Relaxed structures: GaSb/In0.125Ga0.875As0.3125Sb0.6875 on In0.125Ga0.875As0.3125Sb0.6875(001)

Each layer is strained to the substrate's lattice, and an alloy is one quasirandom cell.

Bulk GaSb, strained in its (001) plane (GaSb), relaxed in r2SCAN+rVV10:
{"group": "I-4m2", "cell": {"a": 4.256, "c": 6.186}, "sites": [["Ga", "2a", 0, 0, 0], ["Sb", "2d", 0, 0.5, 0.75]]}

Bulk In0.125Ga0.875As0.3125Sb0.6875, strained in its (001) plane (5 As, 14 Ga, 2 In and 11 Sb atoms), relaxed in r2SCAN+rVV10:
32
Lattice="8.5122 0 0 0 8.5122 0 0 0 12.037" pbc="T T T"
Ga 8.454 4.179 0.789
Ga 0.011 0.063 0.852
In 4.357 4.287 0.888
Ga 4.248 8.483 0.946
As 6.418 0.003 2.258
As 6.529 4.254 2.341
As 2.097 8.493 2.274
Sb 2.025 4.264 2.359
Ga 6.418 2.107 3.633
Ga 2.114 2.006 3.703
Ga 6.503 6.408 3.686
Ga 2.009 6.495 3.754
Sb 4.275 2.112 5.184
Sb 8.506 2.099 5.219
As -0.001 6.42 5.178
Sb 4.251 6.405 5.168
Ga 0.014 4.374 6.615
Ga 8.508 8.4 6.64
Ga 4.242 0.002 6.744
Ga 4.228 4.26 6.716
Sb 6.408 4.338 8.186
Sb 6.419 8.438 8.173
Sb 2.07 0.003 8.257
Sb 2.086 4.255 8.274
In 6.508 2.107 9.849
Ga 2.104 6.397 9.803
Ga 6.401 6.413 9.777
Ga 1.988 2.115 9.874
Sb 4.269 6.484 11.28
Sb 4.174 2.028 11.359
Sb 8.493 6.389 11.357
As 0.066 2.111 11.457

A superlattice of the two layers (9 As, 45 Ga, 3 In and 39 Sb atoms), relaxed in r2SCAN:
96
Lattice="8.5122 0 0 0 8.5122 0 0 0 36.6171" pbc="T T T"
Ga 4.264 4.269 0.737
Ga 0.003 4.357 0.678
Ga 8.486 8.411 0.762
Ga 4.299 8.499 0.79
Sb 2.119 4.282 2.268
Sb 6.403 4.28 2.276
Sb 2.129 8.487 2.288
Sb 6.399 8.486 2.352
Ga 2.113 2.131 3.812
Ga 6.41 2.145 3.835
Ga 2.139 6.38 3.861
Ga 6.385 6.363 3.887
Sb 0.01 2.133 5.404
Sb 4.255 2.134 5.366
Sb 0.011 6.378 5.418
Sb 4.255 6.376 5.422
Ga 4.257 0.013 6.946
Ga 0.003 0.003 6.96
Ga 4.255 4.242 6.952
Ga 0.007 4.253 6.967
Sb 2.134 0.004 8.512
Sb 6.382 0.004 8.512
Sb 2.136 4.251 8.508
Sb 6.381 4.251 8.507
Ga 2.133 2.134 10.065
Ga 6.38 2.132 10.069
Ga 2.134 6.377 10.059
Ga 6.378 6.38 10.064
Sb 0.004 2.144 11.608
Sb 4.251 2.134 11.627
Sb 0.004 6.369 11.609
Sb 4.251 6.377 11.624
Ga 0.014 0.004 13.127
Ga 4.239 -0.001 13.167
Ga 4.253 4.256 13.195
Ga 8.511 4.253 13.194
Sb 2.104 0.005 14.72
Sb 6.403 0.004 14.658
Sb 2.126 4.252 14.762
Sb 6.381 4.252 14.754
Ga 6.405 6.432 16.244
Ga 2.109 2.11 16.313
Ga 6.385 2.079 16.261
Ga 2.096 6.403 16.294
Sb 4.271 2.023 17.819
Sb 4.272 6.493 17.765
Sb 8.476 2.107 17.861
Sb 8.481 6.402 17.858
In 4.371 4.285 19.406
Ga 8.405 4.257 19.38
Ga 4.262 8.484 19.477
Ga 8.496 8.509 19.455
As 2.106 8.491 20.83
Sb 2.03 4.265 20.891
As 6.497 4.279 20.938
As 6.397 8.494 20.854
Ga 6.412 2.108 22.211
Ga 2.108 2.011 22.256
Ga 6.476 6.41 22.304
Ga 2.029 6.487 22.318
Sb 4.264 2.113 23.76
Sb 8.508 2.102 23.791
As 0.009 6.418 23.753
Sb 4.237 6.403 23.784
Ga 0.018 4.374 25.203
Ga 0.004 8.4 25.223
Ga 4.239 0.013 25.342
Ga 4.221 4.249 25.316
Sb 6.409 4.336 26.779
Sb 6.424 8.444 26.767
Sb 2.07 0.009 26.86
Sb 2.082 4.251 26.877
Ga 2.106 6.398 28.404
Ga 6.403 6.415 28.373
Ga 1.987 2.116 28.487
In 6.509 2.111 28.458
Sb 4.271 6.479 29.889
Sb 4.174 2.034 29.978
Sb 8.496 6.388 29.962
As 0.07 2.112 30.07
Ga 8.465 4.181 31.446
Ga 0.015 0.06 31.501
In 4.358 4.29 31.556
Ga 4.25 8.48 31.595
As 6.426 0.003 32.906
As 2.097 8.488 32.94
Sb 2.024 4.27 33.042
As 6.542 4.252 32.999
Ga 6.426 2.102 34.291
Ga 6.523 6.412 34.341
Ga 2.115 1.997 34.376
Ga 1.998 6.503 34.452
Sb 4.289 2.103 35.847
Sb 4.285 6.409 35.816
Sb 8.503 2.083 35.899
As 8.489 6.431 35.888
